Relaxed structures from a DFT study of a vacancy of Mo in free-standing monolayer MoSSe (Janus 2H)

They can include metastable forms and reference structures, such as a clean host or a free molecule. Learned potentials proposed many of the starting structures, and made any amorphous part.

A slab (Mo35S36Se36), relaxed in r2SCAN+rVV10:
107
Lattice="19.4219 0 0 -9.7109 16.8198 0 0 0 19" pbc="T T F"
Se 9.713 1.876 7.841
Se 8.091 4.671 7.843
Se 11.333 4.67 7.845
Se -3.239 7.467 7.831
Se 0 7.467 7.829
Se 3.24 7.469 7.83
Se 6.48 7.471 7.84
Se 9.711 7.476 7.842
Se 12.942 7.469 7.841
Se -4.859 10.274 7.826
Se -1.619 10.275 7.816
Se 1.621 10.276 7.817
Se 4.861 10.277 7.828
Se -3.237 13.082 7.821
Se 0.002 13.083 7.816
Se 3.242 13.085 7.827
Se -1.618 15.89 7.826
Se 1.623 15.891 7.83
Se 3.186 1.844 7.921
Se 16.238 1.839 7.944
Se 6.455 1.873 7.854
Se 12.971 1.873 7.862
Se 14.575 4.65 7.863
Se -1.616 4.65 7.888
Se 1.614 4.656 7.882
Se 4.847 4.654 7.856
Se 8.103 10.293 7.853
Se 11.317 10.292 7.852
Se -6.479 13.083 7.864
Se 6.483 13.091 7.876
Se 9.708 13.137 7.914
Se -8.083 15.881 7.889
Se -4.86 15.89 7.866
Se 4.873 15.894 7.883
Se 8.122 15.905 7.946
Se -0.003 1.82 7.961
Mo 6.494 0 9.535
Mo 12.928 0 9.543
Mo 8.09 2.803 9.535
Mo 11.332 2.803 9.538
Mo -3.248 5.622 9.545
Mo 0 5.633 9.55
Mo 3.247 5.621 9.541
Mo 6.473 5.603 9.535
Mo 9.711 5.606 9.533
Mo 12.949 5.604 9.538
Mo -4.854 8.41 9.522
Mo -1.618 8.415 9.515
Mo 1.618 8.414 9.515
Mo 4.854 8.41 9.522
Mo 8.095 8.412 9.533
Mo 11.327 8.412 9.533
Mo -6.464 11.195 9.533
Mo -3.232 11.21 9.511
Mo 0 11.212 9.505
Mo 3.232 11.211 9.513
Mo 6.466 11.196 9.538
Mo -4.832 14.002 9.532
Mo -1.614 14.012 9.511
Mo 1.614 14.012 9.514
Mo 4.832 14.003 9.545
Mo 0 16.817 9.522
Mo -1.579 2.827 9.649
Mo 1.578 2.823 9.63
Mo 4.843 2.795 9.565
Mo 14.578 2.796 9.579
Mo 9.711 11.228 9.56
Mo -8.053 14.041 9.603
Mo 8.055 14.041 9.619
Mo -6.474 16.772 9.608
Mo 6.472 16.772 9.644
S 3.236 7.495 11.049
S -4.839 10.272 11.046
S -1.613 10.283 11.033
S 1.613 10.282 11.034
S 4.839 10.27 11.048
S -3.213 13.068 11.044
S -0.001 13.075 11.033
S -1.604 15.873 11.046
S 1.6 15.873 11.05
S 3.225 1.856 11.11
S 6.482 1.865 11.068
S 9.709 1.864 11.052
S 12.936 1.866 11.076
S 16.193 1.862 11.133
S -1.63 4.746 11.089
S 1.63 4.737 11.082
S 4.859 4.678 11.07
S 8.094 4.673 11.057
S 11.326 4.674 11.059
S 14.562 4.683 11.077
S -3.237 7.498 11.051
S 0.001 7.508 11.053
S 6.472 7.477 11.05
S 9.711 7.474 11.056
S 12.95 7.479 11.052
S 8.089 10.274 11.067
S 11.335 10.275 11.065
S -6.427 13.045 11.065
S 6.426 13.041 11.077
S 3.21 13.065 11.05
S 9.715 13.101 11.103
S -8.005 15.835 11.117
S -4.798 15.861 11.067
S 4.786 15.857 11.085
S -0.002 2.016 11.184
S 7.97 15.819 11.171

A slab (Mo35S36Se36, net moment 4 μB), relaxed in r2SCAN+rVV10:
107
Lattice="19.4219 0 0 -9.7109 16.8198 0 0 0 19" pbc="T T F"
Se 3.223 1.863 7.932
Se 6.468 1.874 7.891
Se 9.718 1.873 7.881
Se 12.975 1.869 7.898
Se 14.58 4.648 7.899
Se -1.607 4.676 7.896
Se 1.621 4.686 7.885
Se 4.858 4.667 7.891
Se 8.097 4.669 7.884
Se 11.339 4.666 7.887
Se -3.241 7.472 7.875
Se -0.001 7.484 7.869
Se 3.24 7.478 7.87
Se 6.48 7.47 7.879
Se 9.715 7.47 7.884
Se 12.948 7.465 7.882
Se -4.865 10.279 7.872
Se -1.626 10.281 7.862
Se 1.614 10.28 7.861
Se 4.854 10.272 7.869
Se 8.097 10.277 7.889
Se 11.322 10.279 7.89
Se -6.487 13.096 7.889
Se -3.246 13.086 7.87
Se -0.007 13.085 7.861
Se 3.228 13.077 7.867
Se 6.462 13.071 7.882
Se 9.709 13.094 7.93
Se -4.876 15.889 7.89
Se -1.625 15.891 7.872
Se 1.618 15.889 7.874
Se 4.857 15.873 7.894
Se 16.244 1.834 7.965
Se 0.018 1.861 7.986
Se -8.156 15.921 7.975
Se 8.106 15.87 7.98
Mo 6.478 -0.001 9.574
Mo 9.709 -0.002 9.565
Mo 4.859 2.807 9.594
Mo 8.099 2.802 9.575
Mo 11.339 2.797 9.578
Mo 14.587 2.79 9.607
Mo -1.575 2.864 9.647
Mo 1.639 2.87 9.625
Mo -3.239 5.616 9.58
Mo 0.006 5.636 9.576
Mo 3.245 5.627 9.575
Mo 6.478 5.606 9.574
Mo 9.717 5.602 9.575
Mo 12.957 5.599 9.579
Mo -4.856 8.411 9.566
Mo -1.62 8.419 9.559
Mo 1.618 8.419 9.557
Mo 4.854 8.41 9.563
Mo 8.094 8.405 9.574
Mo 11.333 8.404 9.575
Mo -6.472 11.209 9.573
Mo -3.239 11.213 9.557
Mo -0.006 11.215 9.551
Mo 3.228 11.207 9.556
Mo 6.46 11.194 9.574
Mo 9.708 11.206 9.593
Mo -8.076 13.996 9.623
Mo -4.853 14.014 9.573
Mo -1.621 14.017 9.557
Mo 1.609 14.012 9.558
Mo 4.832 13.995 9.574
Mo 8.045 13.963 9.622
Mo 6.442 16.749 9.645
Mo -6.45 16.814 9.624
Mo 3.227 16.815 9.579
S 16.222 1.845 11.139
S 0.018 1.912 11.067
S 3.242 1.871 11.134
S 6.486 1.866 11.103
S 9.715 1.863 11.095
S 12.949 1.86 11.111
S -1.613 4.741 11.123
S 1.631 4.741 11.124
S 4.861 4.687 11.104
S 8.098 4.671 11.097
S 11.334 4.668 11.099
S 14.573 4.673 11.112
S -3.236 7.493 11.091
S 0.001 7.507 11.09
S 3.237 7.496 11.09
S 6.472 7.476 11.092
S 9.714 7.47 11.097
S 12.954 7.473 11.095
S -4.849 10.277 11.088
S -1.62 10.286 11.079
S 1.609 10.284 11.079
S 4.837 10.268 11.089
S 8.082 10.265 11.103
S 11.337 10.268 11.102
S 6.42 13.036 11.121
S -6.447 13.064 11.113
S -3.228 13.076 11.085
S -0.007 13.078 11.079
S 3.209 13.064 11.089
S 9.71 13.075 11.133
S 4.798 15.844 11.121
S 8.065 15.847 11.062
S -8.102 15.889 11.065
S -4.828 15.869 11.113
S -1.615 15.879 11.089
S 1.603 15.874 11.09

A slab (Mo35S36Se36, charge +1, net moment 1 μB), relaxed in r2SCAN+rVV10:
107
Lattice="19.4219 0 0 -9.7109 16.8198 0 0 0 19" pbc="T T F"
Se 6.475 1.878 7.837
Se 9.721 1.878 7.832
Se 1.624 4.677 7.839
Se 4.864 4.668 7.839
Se 8.101 4.677 7.833
Se 11.337 4.671 7.838
Se -3.242 7.465 7.818
Se 0 7.471 7.813
Se 3.246 7.473 7.82
Se 6.487 7.478 7.833
Se 9.713 7.48 7.837
Se 12.941 7.47 7.83
Se -4.866 10.278 7.817
Se -1.622 10.276 7.805
Se 1.621 10.276 7.81
Se 4.862 10.278 7.829
Se 11.311 10.295 7.849
Se -6.492 13.099 7.847
Se -3.24 13.083 7.809
Se 0 13.084 7.809
Se 3.239 13.082 7.829
Se -4.85 15.889 7.833
Se -1.615 15.893 7.817
Se 1.623 15.891 7.828
Se 0.019 1.84 7.917
Se 16.233 1.824 7.947
Se 3.228 1.866 7.87
Se 12.973 1.871 7.859
Se -1.611 4.646 7.855
Se 14.574 4.645 7.852
Se 8.105 10.296 7.858
Se 6.475 13.088 7.885
Se 9.695 13.138 7.934
Se -8.101 15.91 7.903
Se 4.867 15.884 7.887
Se 8.113 15.894 7.966
Mo 6.488 0.006 9.52
Mo 9.71 0.001 9.516
Mo 12.928 0 9.544
Mo 4.859 2.804 9.541
Mo 8.099 2.807 9.525
Mo 11.336 2.805 9.534
Mo 0.004 5.622 9.523
Mo 3.251 5.616 9.524
Mo 6.482 5.609 9.526
Mo 9.717 5.609 9.527
Mo 12.953 5.605 9.53
Mo 16.18 5.611 9.528
Mo -4.855 8.41 9.511
Mo -1.619 8.411 9.502
Mo 1.618 8.41 9.504
Mo 4.857 8.407 9.519
Mo 8.098 8.412 9.534
Mo 11.331 8.413 9.529
Mo -3.237 11.212 9.5
Mo -0.004 11.211 9.497
Mo 3.228 11.206 9.513
Mo 6.465 11.194 9.545
Mo 12.949 11.206 9.524
Mo -4.842 14.013 9.517
Mo -1.619 14.016 9.502
Mo 1.608 14.012 9.513
Mo -1.579 2.832 9.626
Mo 1.617 2.835 9.568
Mo 14.581 2.797 9.574
Mo 9.714 11.227 9.569
Mo -8.052 14.033 9.611
Mo 4.825 13.998 9.555
Mo 8.036 14.019 9.646
Mo -6.448 16.803 9.564
Mo 6.45 16.765 9.658
S 0.008 1.898 11.048
S 9.712 1.868 11.047
S 8.1 4.675 11.05
S -3.235 7.49 11.036
S -0.001 7.496 11.035
S 3.235 7.486 11.039
S 6.475 7.476 11.049
S 12.955 7.479 11.045
S -4.843 10.274 11.035
S -1.619 10.28 11.022
S 1.605 10.275 11.028
S 4.834 10.263 11.05
S -3.222 13.073 11.031
S -0.011 13.073 11.027
S -8.087 15.891 11.019
S -1.612 15.878 11.036
S 1.593 15.874 11.048
S 3.237 1.869 11.076
S 6.489 1.871 11.054
S 12.938 1.87 11.074
S 16.197 1.861 11.132
S -1.616 4.735 11.071
S 1.629 4.716 11.058
S 4.866 4.681 11.055
S 11.332 4.676 11.054
S 14.568 4.687 11.069
S 9.717 7.474 11.054
S 8.091 10.268 11.073
S 11.344 10.272 11.066
S 6.408 13.027 11.097
S -6.424 13.056 11.064
S 3.198 13.059 11.053
S 9.71 13.096 11.122
S -4.814 15.871 11.053
S 4.77 15.852 11.099
S 7.936 15.795 11.195

A slab (Mo35S36Se36, charge +1, net moment 3 μB), relaxed in r2SCAN+rVV10:
107
Lattice="19.4219 0 0 -9.7109 16.8198 0 0 0 19" pbc="T T F"
Se 3.24 1.87 7.93
Se 6.476 1.878 7.889
Se 9.717 1.878 7.877
Se 12.967 1.874 7.896
Se -1.608 4.654 7.894
Se 1.621 4.659 7.889
Se 4.865 4.669 7.888
Se 8.1 4.676 7.88
Se 11.335 4.673 7.882
Se 14.572 4.652 7.892
Se -3.242 7.465 7.867
Se 0 7.468 7.86
Se 3.242 7.469 7.865
Se 6.485 7.476 7.877
Se 9.714 7.48 7.883
Se 12.942 7.472 7.877
Se -4.867 10.28 7.868
Se -1.625 10.275 7.852
Se 1.616 10.273 7.853
Se 4.858 10.272 7.869
Se 8.106 10.292 7.897
Se 11.315 10.294 7.894
Se -6.485 13.1 7.896
Se -3.243 13.086 7.861
Se -0.006 13.083 7.853
Se 3.227 13.076 7.863
Se 6.459 13.074 7.894
Se -4.867 15.894 7.891
Se -1.622 15.893 7.865
Se 1.614 15.891 7.868
Se 4.842 15.875 7.893
Se 0.016 1.808 7.986
Se 16.226 1.836 7.962
Se 9.704 13.133 7.965
Se -8.139 15.929 7.99
Se 8.054 15.862 7.984
Mo -1.619 8.41 9.549
Mo 1.618 8.409 9.55
Mo -3.237 11.212 9.55
Mo -0.005 11.21 9.541
Mo 3.274 0.012 9.632
Mo 6.487 0.003 9.573
Mo 9.708 0.001 9.561
Mo 12.929 -0.001 9.579
Mo -1.575 2.836 9.649
Mo 1.646 2.83 9.63
Mo 4.868 2.811 9.596
Mo 8.101 2.808 9.574
Mo 11.335 2.804 9.576
Mo 14.58 2.798 9.605
Mo 0.004 5.618 9.571
Mo 3.247 5.616 9.572
Mo 6.482 5.611 9.574
Mo 9.717 5.609 9.573
Mo 12.953 5.605 9.575
Mo 16.181 5.607 9.574
Mo -4.857 8.409 9.559
Mo 4.855 8.407 9.561
Mo 8.096 8.413 9.577
Mo 11.331 8.414 9.575
Mo 3.227 11.205 9.553
Mo 6.463 11.196 9.58
Mo 9.713 11.226 9.607
Mo 12.946 11.209 9.575
Mo -4.844 14.014 9.573
Mo -1.619 14.016 9.55
Mo 1.607 14.012 9.553
Mo 4.825 13.998 9.576
Mo -8.041 14.036 9.652
Mo 8.016 13.986 9.654
Mo 6.411 16.769 9.652
S 0.011 1.883 11.079
S 3.26 1.882 11.148
S 6.496 1.869 11.105
S 9.715 1.867 11.093
S 12.94 1.868 11.11
S 16.202 1.851 11.147
S -1.615 4.724 11.116
S 1.63 4.719 11.114
S 4.867 4.691 11.105
S 8.101 4.677 11.097
S 11.332 4.675 11.098
S 14.567 4.681 11.11
S -3.235 7.487 11.082
S 0 7.494 11.081
S 3.234 7.487 11.085
S 6.474 7.479 11.094
S 9.715 7.475 11.098
S 12.953 7.478 11.092
S -4.844 10.274 11.083
S -1.617 10.279 11.069
S 1.607 10.276 11.071
S 4.834 10.264 11.089
S 8.087 10.271 11.112
S 11.338 10.274 11.112
S 6.401 13.032 11.128
S -6.426 13.058 11.119
S -3.22 13.072 11.082
S -0.008 13.073 11.071
S 3.202 13.061 11.087
S 9.705 13.104 11.148
S 4.778 15.847 11.127
S 8.02 15.842 11.098
S -8.072 15.885 11.084
S -4.81 15.872 11.115
S -1.609 15.877 11.086
S 1.596 15.874 11.088

A slab (Mo35S36Se36, charge +1, net moment 1 μB), relaxed in r2SCAN+rVV10:
107
Lattice="19.4219 0 0 -9.7109 16.8198 0 0 0 19" pbc="T T F"
Se 9.711 1.88 7.645
Se 0 13.081 7.646
Se -1.63 15.896 7.646
Se 1.63 15.897 7.646
Se 6.42 1.883 7.679
Se 13.003 1.883 7.681
Se 4.819 4.664 7.701
Se 8.08 4.674 7.654
Se 11.341 4.674 7.654
Se 14.603 4.663 7.703
Se 0 7.433 7.74
Se -3.222 7.458 7.694
Se 3.222 7.459 7.693
Se 6.471 7.472 7.665
Se 9.711 7.477 7.66
Se 12.951 7.471 7.666
Se -4.853 10.268 7.664
Se -1.614 10.263 7.668
Se 1.614 10.263 7.668
Se 4.852 10.268 7.665
Se 8.106 10.29 7.687
Se 11.315 10.29 7.687
Se -6.463 13.07 7.692
Se -3.238 13.083 7.656
Se 3.238 13.083 7.658
Se 6.463 13.07 7.695
Se -4.893 15.9 7.7
Se 4.897 15.901 7.704
Se 3.074 1.874 7.823
Se 16.347 1.872 7.829
Se -1.562 4.623 7.8
Se 1.56 4.623 7.798
Se 9.71 13.132 7.792
Se -8.083 15.843 7.777
Se 8.089 15.845 7.784
Mo 9.711 0.006 9.331
Mo 8.085 2.806 9.341
Mo 11.336 2.806 9.342
Mo 9.711 5.603 9.343
Mo -1.613 14.022 9.337
Mo 1.613 14.022 9.338
Mo 6.476 0.003 9.358
Mo 12.945 0.003 9.359
Mo 4.826 2.816 9.408
Mo 14.595 2.816 9.411
Mo -3.238 5.623 9.422
Mo 3.237 5.623 9.42
Mo 6.471 5.606 9.361
Mo 12.951 5.606 9.362
Mo -4.855 8.407 9.362
Mo -1.622 8.419 9.39
Mo 1.622 8.419 9.39
Mo 4.855 8.406 9.362
Mo 8.092 8.405 9.36
Mo 11.329 8.405 9.359
Mo -3.23 11.211 9.351
Mo 0 11.218 9.35
Mo 3.229 11.211 9.352
Mo 6.462 11.188 9.372
Mo 9.711 11.21 9.408
Mo 12.96 11.188 9.37
Mo -4.835 14.004 9.372
Mo 4.834 14.004 9.375
Mo 0 5.609 9.497
Mo -7.996 13.984 9.475
Mo 7.996 13.985 9.476
Mo -6.451 16.806 9.473
Mo 6.449 16.806 9.482
Se -0.005 0.926 9.556
Mo -1.568 2.934 9.622
Mo 1.568 2.933 9.62
S 6.485 1.875 10.883
S 9.71 1.872 10.857
S 12.935 1.875 10.885
S 4.881 4.686 10.917
S 8.099 4.668 10.869
S 11.322 4.668 10.87
S 14.54 4.687 10.919
S -3.256 7.512 10.914
S 0 7.537 10.946
S 3.255 7.511 10.913
S 6.479 7.472 10.883
S 9.711 7.461 10.875
S 12.943 7.473 10.883
S -4.838 10.267 10.884
S -1.616 10.302 10.888
S 1.615 10.302 10.888
S 4.837 10.267 10.885
S 8.084 10.256 10.903
S 11.339 10.256 10.903
S -6.384 13.012 10.928
S 6.385 13.012 10.931
S -3.204 13.076 10.877
S -0.001 13.093 10.864
S 3.203 13.076 10.879
S -4.794 15.862 10.918
S -1.604 15.89 10.863
S 1.603 15.89 10.864
S 4.79 15.861 10.922
S 3.262 1.872 11.001
S 16.159 1.873 11.007
S 9.711 13.085 10.951
S -7.985 15.77 10.971
S 7.978 15.77 10.979
S -1.684 4.794 11.068
S 1.683 4.792 11.066
S 0.001 2.175 11.355

A slab (Mo35S36Se36, charge +1, net moment 1 μB), relaxed in r2SCAN+rVV10:
107
Lattice="19.4219 0 0 -9.7109 16.8198 0 0 0 19" pbc="T T F"
Se -1.62 10.267 7.839
Se 1.619 10.268 7.839
Se -3.231 13.073 7.847
Se 0 13.074 7.835
Se 3.231 13.073 7.848
Se -1.611 15.886 7.844
Se 1.61 15.886 7.844
Se 3.248 1.856 7.898
Se 6.481 1.877 7.866
Se 9.71 1.879 7.853
Se 12.939 1.878 7.866
Se 16.171 1.855 7.9
Se -1.629 4.67 7.853
Se 1.627 4.67 7.853
Se 4.866 4.675 7.873
Se 8.097 4.684 7.861
Se 11.324 4.684 7.861
Se 14.555 4.675 7.874
Se -3.249 7.476 7.851
Se -0.001 7.457 7.862
Se 3.249 7.476 7.851
Se 6.488 7.486 7.863
Se 9.71 7.492 7.872
Se 12.933 7.486 7.863
Se -4.863 10.277 7.856
Se 4.863 10.277 7.857
Se 8.112 10.305 7.894
Se 11.309 10.305 7.893
Se -6.474 13.083 7.897
Se 6.473 13.083 7.898
Se -4.824 15.873 7.868
Se 4.826 15.874 7.87
Se 9.71 13.151 7.996
Se -8.06 15.861 7.962
Se 8.063 15.863 7.965
Se -0.002 1.63 8.363
Mo 9.71 0.001 9.539
Mo -1.625 8.406 9.538
Mo 1.624 8.406 9.538
Mo 4.857 8.411 9.549
Mo 14.564 8.411 9.549
Mo -3.227 11.203 9.539
Mo 0 11.203 9.528
Mo 3.226 11.204 9.539
Mo -1.609 14.009 9.533
Mo 1.608 14.01 9.533
Mo 6.504 0.001 9.552
Mo 12.917 0.001 9.553
Mo 4.875 2.805 9.574
Mo 8.1 2.81 9.552
Mo 11.32 2.81 9.552
Mo 14.545 2.805 9.575
Mo 1.739 2.91 9.619
Mo 17.681 2.911 9.62
Mo -3.244 5.623 9.556
Mo -0.001 5.581 9.56
Mo 3.242 5.623 9.555
Mo 6.482 5.618 9.556
Mo 9.71 5.616 9.557
Mo 12.939 5.618 9.557
Mo 8.094 8.421 9.568
Mo 11.327 8.421 9.568
Mo -6.462 11.197 9.57
Mo 6.461 11.198 9.572
Mo 9.711 11.229 9.617
Mo -4.82 14.002 9.563
Mo 4.819 14.003 9.564
Mo -6.399 16.789 9.6
Mo 6.397 16.791 9.605
Mo -8.004 14.008 9.681
Mo 8.003 14.009 9.681
S -0.001 1.526 10.605
S 3.277 1.858 11.125
S 6.501 1.871 11.084
S 9.71 1.868 11.071
S 12.919 1.871 11.085
S 16.142 1.859 11.128
S -1.634 4.726 11.123
S 1.632 4.726 11.121
S 4.871 4.691 11.082
S 8.098 4.678 11.078
S 11.323 4.679 11.078
S 14.55 4.691 11.083
S -3.241 7.491 11.074
S -0.001 7.478 11.058
S 3.24 7.49 11.075
S 6.473 7.482 11.082
S 9.71 7.478 11.087
S 12.948 7.482 11.082
S -4.832 10.267 11.077
S -1.61 10.272 11.06
S 1.609 10.272 11.06
S 4.831 10.267 11.078
S 8.081 10.274 11.111
S 11.341 10.274 11.11
S -6.384 13.029 11.121
S 6.384 13.03 11.123
S -3.2 13.063 11.071
S -0.001 13.069 11.055
S 3.199 13.063 11.072
S -7.964 15.819 11.127
S 7.96 15.821 11.13
S -4.779 15.863 11.101
S -1.597 15.874 11.067
S 1.596 15.874 11.067
S 4.776 15.863 11.102
S 9.71 13.108 11.165

A slab (Mo35S36Se36, charge +2, net moment 2 μB), relaxed in HSE06:
107
Lattice="19.289 0 0 -9.6445 16.7047 0 0 0 19" pbc="T T F"
Se 6.419 1.865 7.893
Se 9.646 1.867 7.876
Se 12.872 1.864 7.897
Se -1.605 4.636 7.899
Se 1.605 4.637 7.897
Se 4.823 4.627 7.896
Se 8.038 4.641 7.882
Se 11.252 4.641 7.883
Se 14.466 4.626 7.898
Se -3.221 7.418 7.87
Se 0 7.424 7.865
Se 3.222 7.418 7.87
Se 6.438 7.419 7.878
Se 9.645 7.423 7.882
Se 12.851 7.419 7.878
Se -4.83 10.204 7.868
Se -1.61 10.206 7.854
Se 1.611 10.206 7.855
Se 4.831 10.205 7.87
Se 8.049 10.214 7.896
Se 11.239 10.213 7.895
Se -6.43 12.992 7.892
Se -3.214 12.992 7.862
Se 0.001 12.996 7.853
Se 3.216 12.993 7.865
Se 6.43 12.995 7.897
Se -4.823 15.776 7.892
Se -1.607 15.786 7.867
Se 1.61 15.786 7.869
Se 4.828 15.777 7.898
Se 0 1.824 8.008
Se 3.187 1.841 7.961
Se 16.103 1.84 7.967
Se 9.642 13.023 7.959
Se -8.044 15.78 7.98
Se 8.059 15.788 8.001
Mo -1.609 8.357 9.546
Mo 1.609 8.356 9.546
Mo -3.212 11.133 9.544
Mo 0 11.137 9.536
Mo 3.213 11.133 9.546
Mo -1.603 13.92 9.544
Mo 1.603 13.92 9.545
Mo 6.442 0.004 9.568
Mo 9.645 0.004 9.554
Mo 12.848 0.004 9.571
Mo 4.821 2.782 9.6
Mo 8.038 2.786 9.568
Mo 11.251 2.786 9.57
Mo 14.468 2.783 9.604
Mo 0 5.587 9.571
Mo 3.224 5.576 9.572
Mo 6.432 5.568 9.57
Mo 9.645 5.568 9.567
Mo 12.858 5.568 9.57
Mo 16.066 5.576 9.573
Mo 4.826 8.35 9.556
Mo 8.038 8.35 9.57
Mo 11.251 8.35 9.569
Mo 14.464 8.351 9.555
Mo 6.427 11.125 9.572
Mo 9.645 11.138 9.601
Mo 12.861 11.125 9.569
Mo -7.984 13.902 9.641
Mo -4.807 13.911 9.565
Mo 4.807 13.911 9.57
Mo 7.984 13.903 9.649
Mo -6.386 16.667 9.645
Mo -1.597 2.841 9.654
Mo 1.597 2.839 9.65
Mo 6.387 16.668 9.655
S -0.001 1.921 11.104
S 3.214 1.855 11.141
S 6.447 1.855 11.098
S 9.644 1.854 11.081
S 12.841 1.856 11.101
S 16.074 1.857 11.147
S 8.041 4.642 11.086
S 11.248 4.642 11.086
S -1.614 4.714 11.117
S 1.614 4.711 11.116
S 4.832 4.654 11.099
S 14.458 4.655 11.102
S -3.216 7.442 11.075
S 3.216 7.441 11.075
S 6.429 7.425 11.082
S 9.645 7.42 11.086
S 12.861 7.426 11.082
S 0 7.452 11.072
S -4.808 10.2 11.073
S -1.603 10.212 11.059
S 1.602 10.212 11.06
S 4.808 10.199 11.075
S 8.03 10.194 11.1
S 11.261 10.194 11.099
S -6.373 12.954 11.109
S -3.192 12.98 11.069
S 0 12.987 11.058
S 3.191 12.979 11.072
S 6.372 12.952 11.114
S 9.646 12.996 11.139
S -4.757 15.747 11.109
S 4.755 15.746 11.115
S 7.983 15.748 11.101
S -7.997 15.755 11.077
S -1.592 15.769 11.072
S 1.592 15.769 11.074

A slab (Mo35S36Se36, charge +2), relaxed in HSE06:
107
Lattice="19.289 0 0 -9.6445 16.7047 0 0 0 19" pbc="T T F"
Se 9.645 1.869 7.836
Se -4.827 10.196 7.844
Se -1.61 10.197 7.834
Se 1.61 10.197 7.833
Se 4.827 10.196 7.844
Se -3.214 12.987 7.828
Se 0 12.988 7.819
Se 3.214 12.986 7.827
Se 6.417 12.974 7.85
Se -1.611 15.782 7.824
Se 1.611 15.782 7.824
Se 6.413 1.869 7.857
Se 12.876 1.869 7.857
Se -1.598 4.633 7.904
Se 1.599 4.633 7.904
Se 4.816 4.627 7.885
Se 8.034 4.645 7.852
Se 11.255 4.645 7.852
Se 14.474 4.628 7.885
Se -3.219 7.411 7.861
Se 0 7.414 7.866
Se 3.219 7.411 7.861
Se 6.435 7.418 7.855
Se 9.645 7.423 7.855
Se 12.855 7.418 7.856
Se 8.046 10.207 7.862
Se 11.244 10.207 7.863
Se -6.416 12.975 7.852
Se 9.645 13.005 7.894
Se -8.034 15.753 7.921
Se -4.843 15.781 7.859
Se 4.842 15.78 7.857
Se 8.028 15.75 7.916
Se 3.171 1.845 7.958
Se 16.119 1.845 7.956
Se 0.001 1.723 8.179
Mo 6.442 0.006 9.526
Mo 9.645 0.001 9.509
Mo 12.847 0.005 9.525
Mo 8.038 2.784 9.532
Mo 11.251 2.784 9.532
Mo 6.434 5.569 9.548
Mo 9.645 5.567 9.537
Mo 12.856 5.569 9.548
Mo 4.827 8.349 9.538
Mo 14.462 8.349 9.539
Mo -1.611 8.357 9.537
Mo 1.612 8.357 9.537
Mo 8.039 8.35 9.543
Mo 11.251 8.35 9.543
Mo -3.212 11.133 9.518
Mo 0 11.136 9.511
Mo 3.212 11.133 9.518
Mo 6.427 11.123 9.539
Mo 12.862 11.123 9.54
Mo -4.806 13.91 9.528
Mo -1.604 13.919 9.506
Mo 1.604 13.919 9.505
Mo 4.806 13.91 9.527
Mo 4.828 2.777 9.582
Mo 14.462 2.776 9.581
Mo -3.22 5.576 9.571
Mo 0 5.581 9.582
Mo 3.22 5.576 9.571
Mo 9.645 11.139 9.558
Mo -7.988 13.906 9.573
Mo 7.988 13.904 9.572
Mo -6.391 16.663 9.638
Mo 6.39 16.662 9.635
Mo -1.623 2.862 9.67
Mo 1.624 2.862 9.671
S 9.645 1.848 11.04
S -4.812 10.206 11.049
S -1.604 10.22 11.039
S 1.604 10.22 11.039
S 4.812 10.206 11.048
S -3.192 12.985 11.036
S 0 12.993 11.023
S 3.193 12.985 11.035
S -8.005 15.785 11.021
S -1.591 15.77 11.029
S 1.592 15.77 11.029
S 8.01 15.786 11.014
S 6.458 1.847 11.067
S 12.832 1.847 11.066
S 3.231 1.861 11.14
S 16.059 1.86 11.139
S 4.843 4.65 11.083
S 8.045 4.636 11.056
S 11.244 4.636 11.056
S 14.447 4.649 11.083
S -1.62 4.727 11.138
S 1.621 4.727 11.138
S -3.221 7.448 11.066
S 3.222 7.448 11.066
S 6.434 7.426 11.061
S 9.645 7.418 11.058
S 12.855 7.426 11.061
S 0 7.461 11.068
S 8.034 10.2 11.066
S 11.255 10.2 11.067
S -6.388 12.968 11.065
S 6.387 12.967 11.064
S 9.644 13.011 11.076
S -4.745 15.745 11.073
S 4.747 15.744 11.072
S 0 2.006 11.181
